Relaxed structures: Fd-3m LaRh2(111) on P63/mmc SrIn2P2(0001)

4 cells of LaRh2(111) on 7 of SrIn2P2(0001), with [01-1] along [5-4-10]; the film is strained by +0.7% and +0.7% in the plane and −0.6% along its normal. The learned potential PET-MAD placed the film on the substrate, for up to three pairs of terminations. DFT then relaxed up to 6 Å on each side of the interface, with the rest of the substrate held and the rest of the film rigid, and the same atoms of each slab alone.

The interface (42 In, 24 La, 42 P, 48 Rh and 21 Sr atoms), relaxed in r2SCAN+rVV10:
177
Lattice="-2.0538 10.6718 0 -8.2152 -7.1145 0 0 0 51.2" pbc="T T F"
In -8.216 -2.37 6.755
In -4.108 -2.37 6.755
In -6.162 1.188 6.755
In -2.054 1.188 6.755
In -8.216 4.745 6.755
In -4.108 4.745 6.755
In -2.054 8.302 6.755
P -8.215 -4.74 7.967
P -6.161 -1.183 7.967
P -2.054 -1.183 7.967
P -8.215 2.375 7.967
P -4.108 2.375 7.967
P -6.161 5.932 7.967
P -2.054 5.932 7.967
Sr -6.161 -3.556 9.895
Sr -8.215 0.002 9.895
Sr -4.107 0.002 9.895
Sr 0 0.002 9.895
Sr -6.161 3.559 9.895
Sr -2.054 3.559 9.895
Sr -4.107 7.116 9.895
P -8.215 -2.372 11.878
P -4.108 -2.372 11.878
P -6.161 1.186 11.878
P -2.054 1.186 11.878
P -8.215 4.743 11.878
P -4.108 4.743 11.878
P -2.054 8.3 11.878
In -8.215 -4.743 13.012
In -6.161 -1.186 13.012
In -2.054 -1.186 13.012
In -8.215 2.372 13.012
In -4.108 2.372 13.012
In -6.161 5.929 13.012
In -2.054 5.929 13.012
In -8.215 -4.743 15.791
In -6.161 -1.186 15.791
In -2.054 -1.186 15.791
In -8.215 2.372 15.791
In -4.108 2.372 15.791
In -6.161 5.929 15.791
In -2.054 5.929 15.791
P -8.215 -2.372 16.925
P -4.108 -2.372 16.925
P -6.161 1.186 16.925
P -2.054 1.186 16.925
P -8.215 4.743 16.925
P -4.108 4.743 16.925
P -2.054 8.3 16.925
Sr -6.161 -3.557 18.872
Sr -8.215 0 18.872
Sr -4.108 0 18.872
Sr 0 0 18.872
Sr -6.161 3.557 18.872
Sr -2.054 3.557 18.872
Sr -4.108 7.115 18.872
P -8.215 -4.743 20.818
P -6.161 -1.186 20.818
P -2.054 -1.186 20.818
P -8.215 2.372 20.818
P -4.108 2.372 20.818
P -6.161 5.929 20.818
P -2.054 5.929 20.818
In -8.215 -2.372 21.952
In -4.108 -2.372 21.952
In -6.161 1.186 21.952
In -2.054 1.186 21.952
In -8.215 4.743 21.952
In -4.108 4.743 21.952
In -2.054 8.3 21.952
In -8.215 -2.372 24.731
In -4.108 -2.372 24.731
In -6.161 1.186 24.731
In -2.054 1.186 24.731
In -8.215 4.743 24.731
In -4.108 4.743 24.731
In -2.054 8.3 24.731
P -8.215 -4.743 25.866
P -6.161 -1.186 25.866
P -2.054 -1.186 25.866
P -8.215 2.372 25.866
P -4.108 2.372 25.866
P -6.161 5.929 25.866
P -2.054 5.929 25.866
Sr -6.265 3.503 27.749
Sr -1.97 3.539 27.711
Sr -0.004 -0.004 27.784
Sr -4.096 7.25 27.801
Sr -6.2 -3.572 27.893
Sr -4.115 -0.064 27.863
Sr -8.171 0.031 27.877
P -4.113 4.774 29.418
P -1.947 1.184 29.652
P -8.054 -2.352 29.89
P -4.15 -2.322 29.944
P -6.195 1.018 29.92
P -1.885 8.551 29.859
P -8.497 4.602 29.956
In -4.081 2.398 30.189
In -6.232 5.81 30.327
In -2.04 5.969 30.269
Rh -9.795 3.206 31.667
In -5.985 -1.325 31.94
In -1.669 2.618 31.914
La -2.897 -0.262 32.03
Rh -8.647 -2.132 32.131
In -6.991 3.607 32.068
In -3.285 7.774 32.092
Rh -3.905 -3.112 32.211
Rh -5.423 1.392 32.157
La -8.34 0.808 32.286
La -6.769 -4.448 32.47
La -4.008 4.685 32.772
Rh -0.765 1.076 34.004
Rh -3.38 1.955 34.129
Rh -6.495 5.446 34.231
Rh -1.903 6.377 34.218
Rh -2.415 9.094 34.232
Rh -8.555 3.656 34.277
Rh -7.494 -1.596 34.441
Rh -5.399 0.087 34.411
Rh -5.932 2.756 34.441
Rh -1.328 3.755 34.383
Rh -5.022 -2.564 34.466
Rh -4.498 7.248 34.468
La -2.821 -0.716 35.686
La -8.033 1.057 35.836
La -7.034 -4.356 35.893
La -3.888 4.565 36.021
Rh -1.825 2.117 36.41
Rh -7.038 4.019 36.48
Rh -2.802 7.588 36.476
Rh -5.946 -1.325 36.564
La -9.014 -1.925 37.035
La -4.902 1.586 37.035
La -10.078 3.382 37.027
La -5.955 6.986 37.058
Rh -8.513 -4.611 38.667
Rh -6.46 -2.835 38.668
Rh -4.405 -1.054 38.667
Rh -6.972 -0.167 38.666
Rh -9.54 0.725 38.667
Rh -2.352 0.723 38.668
Rh -7.486 2.501 38.668
Rh -2.865 3.39 38.666
Rh -5.432 4.282 38.667
Rh -7.999 5.169 38.666
Rh -3.379 6.058 38.668
Rh -3.892 8.726 38.666
La -9.029 -1.949 40.306
La -4.921 1.608 40.306
La -10.056 3.387 40.306
La -5.948 6.944 40.306
Rh -6.971 -4.32 40.916
Rh -2.864 -0.763 40.916
Rh -7.998 1.016 40.916
Rh -3.89 4.573 40.916
La -5.947 -1.357 41.268
La -1.84 2.2 41.268
La -6.974 3.979 41.268
La -2.867 7.536 41.268
Rh -7.495 -5.819 43.025
Rh -5.405 -4.016 43.019
Rh -8.01 -3.107 43.02
Rh -3.387 -2.262 43.025
Rh -8.522 -0.483 43.025
Rh -1.298 -0.459 43.019
Rh -3.902 0.451 43.02
Rh -6.432 1.319 43.019
Rh -9.037 2.229 43.02
Rh -4.414 3.074 43.025
Rh -2.324 4.877 43.019
Rh -4.929 5.787 43.02
La -5.958 -1.342 44.455
La -1.85 2.215 44.455
La -6.985 3.994 44.455
La -2.877 7.551 44.455

The strained slab of Fd-3m LaRh2(111) alone (24 La and 48 Rh atoms), relaxed in r2SCAN+rVV10:
72
Lattice="-2.0538 10.6718 0 -8.2152 -7.1145 0 0 0 25.6" pbc="T T F"
Rh -9.023 -1.911 6.678
Rh -4.916 1.646 6.678
Rh -10.05 3.425 6.678
Rh -5.943 6.982 6.678
La -6.978 -4.288 6.994
La -2.87 -0.731 6.994
La -8.005 1.048 6.994
La -3.897 4.605 6.994
Rh -4.934 -2.509 8.733
Rh -7.476 -1.628 8.734
Rh -5.439 0.14 8.737
Rh -0.826 1.049 8.733
Rh -3.368 1.929 8.734
Rh -5.961 2.827 8.733
Rh -8.503 3.708 8.734
Rh -1.331 3.697 8.737
Rh -6.466 5.476 8.737
Rh -1.853 6.384 8.733
Rh -4.395 7.265 8.734
Rh -2.358 9.033 8.737
La -6.976 -4.296 10.386
La -2.868 -0.739 10.386
La -8.002 1.04 10.386
La -3.895 4.597 10.386
Rh -5.945 -1.323 10.912
Rh -1.837 2.234 10.912
Rh -6.971 4.013 10.912
Rh -2.864 7.57 10.912
La -9.028 -1.92 11.445
La -4.92 1.637 11.445
La -10.055 3.416 11.445
La -5.947 6.973 11.445
Rh -8.515 -4.589 13.108
Rh -6.462 -2.813 13.108
Rh -4.408 -1.032 13.108
Rh -6.975 -0.146 13.106
Rh -9.542 0.747 13.108
Rh -2.354 0.744 13.108
Rh -7.489 2.523 13.108
Rh -2.867 3.412 13.106
Rh -5.435 4.304 13.108
Rh -8.002 5.19 13.106
Rh -3.381 6.08 13.108
Rh -3.894 8.748 13.106
La -9.031 -1.927 14.746
La -4.924 1.63 14.746
La -10.058 3.408 14.746
La -5.951 6.966 14.746
Rh -6.974 -4.299 15.356
Rh -2.866 -0.742 15.356
Rh -8 1.037 15.356
Rh -3.893 4.594 15.356
La -5.95 -1.336 15.708
La -1.842 2.222 15.708
La -6.977 4 15.708
La -2.869 7.557 15.708
Rh -7.497 -5.798 17.465
Rh -5.408 -3.995 17.459
Rh -8.012 -3.085 17.46
Rh -3.39 -2.24 17.465
Rh -8.524 -0.462 17.465
Rh -1.3 -0.438 17.459
Rh -3.905 0.472 17.46
Rh -6.434 1.341 17.459
Rh -9.039 2.251 17.46
Rh -4.417 3.096 17.465
Rh -2.327 4.898 17.459
Rh -4.932 5.808 17.46
La -5.96 -1.32 18.895
La -1.853 2.237 18.895
La -6.987 4.015 18.895
La -2.88 7.573 18.895

The interface (42 In, 24 La, 42 P, 48 Rh and 21 Sr atoms), relaxed in r2SCAN+rVV10:
177
Lattice="-2.0538 10.6718 0 -8.2152 -7.1145 0 0 0 51.2" pbc="T T F"
In -8.216 -2.37 6.747
In -4.108 -2.37 6.747
In -6.162 1.188 6.747
In -2.054 1.188 6.747
In -8.216 4.745 6.747
In -4.108 4.745 6.747
In -2.054 8.302 6.747
P -8.215 -4.74 7.959
P -6.161 -1.183 7.959
P -2.054 -1.183 7.959
P -8.215 2.375 7.959
P -4.108 2.375 7.959
P -6.161 5.932 7.959
P -2.054 5.932 7.959
Sr -6.161 -3.556 9.886
Sr -8.215 0.002 9.886
Sr -4.107 0.002 9.886
Sr 0 0.002 9.886
Sr -6.161 3.559 9.886
Sr -2.054 3.559 9.886
Sr -4.107 7.116 9.886
P -8.215 -2.372 11.869
P -4.108 -2.372 11.869
P -6.161 1.186 11.869
P -2.054 1.186 11.869
P -8.215 4.743 11.869
P -4.108 4.743 11.869
P -2.054 8.3 11.869
In -8.215 -4.743 13.003
In -6.161 -1.186 13.003
In -2.054 -1.186 13.003
In -8.215 2.372 13.003
In -4.108 2.372 13.003
In -6.161 5.929 13.003
In -2.054 5.929 13.003
In -8.215 -4.743 15.782
In -6.161 -1.186 15.782
In -2.054 -1.186 15.782
In -8.215 2.372 15.782
In -4.108 2.372 15.782
In -6.161 5.929 15.782
In -2.054 5.929 15.782
P -8.215 -2.372 16.917
P -4.108 -2.372 16.917
P -6.161 1.186 16.917
P -2.054 1.186 16.917
P -8.215 4.743 16.917
P -4.108 4.743 16.917
P -2.054 8.3 16.917
Sr -6.161 -3.557 18.863
Sr -8.215 0 18.863
Sr -4.108 0 18.863
Sr 0 0 18.863
Sr -6.161 3.557 18.863
Sr -2.054 3.557 18.863
Sr -4.108 7.115 18.863
P -8.215 -4.743 20.809
P -6.161 -1.186 20.809
P -2.054 -1.186 20.809
P -8.215 2.372 20.809
P -4.108 2.372 20.809
P -6.161 5.929 20.809
P -2.054 5.929 20.809
In -8.215 -2.372 21.943
In -4.108 -2.372 21.943
In -6.161 1.186 21.943
In -2.054 1.186 21.943
In -8.215 4.743 21.943
In -4.108 4.743 21.943
In -2.054 8.3 21.943
In -8.215 -2.372 24.722
In -4.108 -2.372 24.722
In -6.161 1.186 24.722
In -2.054 1.186 24.722
In -8.215 4.743 24.722
In -4.108 4.743 24.722
In -2.054 8.3 24.722
P -8.215 -4.743 25.857
P -6.161 -1.186 25.857
P -2.054 -1.186 25.857
P -8.215 2.372 25.857
P -4.108 2.372 25.857
P -6.161 5.929 25.857
P -2.054 5.929 25.857
Sr -8.221 0.061 27.749
Sr -6.128 3.522 27.748
Sr -2.053 3.595 27.675
Sr -10.216 3.509 27.776
Sr -4.2 7.097 27.81
Sr -6.163 -3.532 27.884
Sr -4.028 -0.048 28.029
P -8.376 -2.212 29.609
P -1.66 1.432 29.643
P -8.073 4.626 29.596
P -6.168 1.186 29.696
P -4.063 4.653 29.676
P -2.216 8.271 29.717
P -4.247 -2.41 30.212
In -7.868 2.562 31.195
In -3.8 6.588 31.231
In -7.863 -5.643 31.296
In -6.659 -2.803 31.338
In -8.921 -0.312 31.277
In -4.88 2.92 31.283
In -2.913 0.604 31.549
La -1.824 3.792 31.824
La -6.663 5.655 31.966
La -5.799 0.022 32.294
La -2.784 9.21 32.367
Rh -7.338 -4.257 33.522
Rh -2.192 6.399 33.519
Rh -7.838 -1.597 33.586
Rh -8.368 1.114 33.551
Rh -3.804 2.066 33.609
Rh -6.354 2.957 33.575
Rh -8.902 3.772 33.573
Rh -1.228 1.184 33.688
Rh -4.256 4.716 33.652
Rh -4.734 7.368 33.752
Rh -5.283 -2.513 33.853
Rh -3.274 -0.67 33.854
La -1.662 3.782 35.227
La -6.851 5.535 35.295
La -5.8 0.249 35.437
La -2.702 9.094 35.47
Rh -8.893 -0.343 35.743
Rh -7.788 -5.671 35.775
Rh -4.787 3.175 35.79
Rh -3.719 -2.19 35.901
La -6.823 -2.738 36.419
La -2.689 0.853 36.419
La -3.755 6.104 36.408
La -7.848 2.619 36.453
Rh -6.306 -5.418 38.011
Rh -4.253 -3.642 38.012
Rh -2.198 -1.86 38.011
Rh -4.766 -0.974 38.01
Rh -7.333 -0.082 38.011
Rh -0.145 -0.085 38.012
Rh -5.279 1.694 38.012
Rh -0.658 2.583 38.01
Rh -3.225 3.475 38.011
Rh -5.792 4.362 38.01
Rh -1.172 5.251 38.012
Rh -1.685 7.919 38.01
La -6.819 -2.757 39.683
La -2.711 0.8 39.683
La -7.846 2.579 39.683
La -3.738 6.136 39.683
Rh -5.789 0.207 40.2
Rh -1.682 3.764 40.2
Rh -6.816 5.543 40.2
Rh -2.709 9.1 40.2
La -7.845 -5.723 40.788
La -3.738 -2.166 40.788
La -8.872 -0.387 40.788
La -4.765 3.17 40.788
Rh -5.779 -3.957 42.395
Rh -8.376 -3.055 42.393
Rh -6.291 -1.261 42.392
Rh -1.671 -0.399 42.395
Rh -4.269 0.502 42.393
Rh -6.805 1.379 42.395
Rh -9.403 2.281 42.393
Rh -2.183 2.297 42.392
Rh -7.317 4.075 42.392
Rh -2.698 4.937 42.395
Rh -5.296 5.838 42.393
Rh -3.21 7.633 42.392
La -7.845 -5.723 44.175
La -3.738 -2.166 44.175
La -8.872 -0.387 44.175
La -4.765 3.17 44.175
Rh -6.817 -2.753 44.416
Rh -2.71 0.804 44.416
Rh -7.844 2.583 44.416
Rh -3.737 6.14 44.416

The strained slab of Fd-3m LaRh2(111) alone (24 La and 48 Rh atoms), relaxed in r2SCAN+rVV10:
72
Lattice="-2.0538 10.6718 0 -8.2152 -7.1145 0 0 0 25.6" pbc="T T F"
La -6.014 0.792 6.734
La -1.812 4.319 6.736
La -7.059 6.116 6.736
La -2.855 9.632 6.74
Rh -7.911 -1.523 8.122
Rh -3.755 2.101 8.137
Rh -8.933 3.814 8.117
Rh -4.793 7.432 8.137
Rh -7.319 -4.139 8.191
Rh -5.327 -2.254 8.197
Rh -3.23 -0.538 8.212
Rh -8.349 1.194 8.191
Rh -1.223 1.301 8.194
Rh -6.353 3.069 8.197
Rh -4.268 4.798 8.211
Rh -2.257 6.636 8.194
La -5.775 0.248 9.889
La -1.68 3.796 9.896
La -6.797 5.588 9.889
La -2.703 9.137 9.898
Rh -7.824 -5.687 10.309
Rh -3.716 -2.106 10.315
Rh -8.853 -0.353 10.309
Rh -4.743 3.23 10.314
La -6.807 -2.716 10.897
La -2.697 0.846 10.899
La -7.831 2.623 10.897
La -3.722 6.183 10.898
Rh -6.293 -5.391 12.507
Rh -4.239 -3.615 12.507
Rh -2.185 -1.834 12.507
Rh -4.752 -0.948 12.506
Rh -7.32 -0.055 12.507
Rh -0.132 -0.058 12.507
Rh -5.266 1.721 12.507
Rh -0.645 2.61 12.506
Rh -3.212 3.502 12.507
Rh -5.779 4.388 12.506
Rh -1.159 5.278 12.507
Rh -1.671 7.946 12.506
La -6.806 -2.73 14.179
La -2.698 0.827 14.179
La -7.832 2.606 14.179
La -3.725 6.163 14.179
Rh -5.776 0.233 14.696
Rh -1.669 3.791 14.696
Rh -6.803 5.569 14.696
Rh -2.695 9.127 14.696
La -7.832 -5.697 15.283
La -3.725 -2.139 15.283
La -8.859 -0.361 15.283
La -4.751 3.196 15.283
Rh -5.765 -3.93 16.891
Rh -8.363 -3.029 16.889
Rh -6.277 -1.234 16.887
Rh -1.658 -0.373 16.891
Rh -4.255 0.529 16.889
Rh -6.792 1.406 16.891
Rh -9.39 2.307 16.889
Rh -2.17 2.323 16.887
Rh -7.304 4.102 16.887
Rh -2.685 4.963 16.891
Rh -5.282 5.865 16.889
Rh -3.197 7.659 16.887
La -7.832 -5.696 18.671
La -3.724 -2.139 18.671
La -8.859 -0.36 18.671
La -4.751 3.197 18.671
Rh -6.804 -2.726 18.912
Rh -2.697 0.831 18.912
Rh -7.831 2.609 18.912
Rh -3.724 6.167 18.912
